Relaxed structures from a DFT study of these cases:
- the reaction La(HCOO)* + F* + HCOOH(g) → La(HCOO)2* + HF(g) at a top La atom (originally bonded to 9 F) on LaF3(0001)
- the reaction La(HCOO)2* + F* → La vacancy + LaF(HCOO)2(g) at a top La atom (originally bonded to 9 F) on LaF3(0001)
- the reaction La* + 3 F* → La vacancy + LaF3(g) at a top La atom (originally bonded to 9 F) on LaF3(0001)
- the reaction La* + 3 F* + 2 HCOOH(g) → La vacancy + LaF(HCOO)2(g) + 2 HF(g) at a top La atom (originally bonded to 9 F) on LaF3(0001)
- the etch reaction LaF3(s) + 2 HCOOH(g) → LaF(HCOO)2(g) + 2 HF(g) of bulk LaF3 (P-3c1)
- a top La atom (originally bonded to 9 F) carrying 1 HCOO (the surface has 1 F fewer) on LaF3(0001)
- a top La atom (originally bonded to 9 F) carrying 2 HCOO (the surface has 2 F fewer) on LaF3(0001)

They can include metastable forms and reference structures, such as a clean host or a free molecule. Learned potentials proposed many of the starting structures, and made any amorphous part.

A molecule (2 C, 1 F, 2 H, 1 La and 4 O atoms), relaxed in r2SCAN+rVV10:
10
pbc="F F F"
La 0.784 0.228 0.277
F 2.683 0.781 0.942
O 0.086 -2.055 0.841
C 0.296 -2.454 -0.34
O 0.708 -1.686 -1.257
H 0.113 -3.513 -0.581
O -0.446 1.949 -0.968
C -1.187 2.195 0.027
O -1.078 1.581 1.127
H -1.958 2.975 -0.068
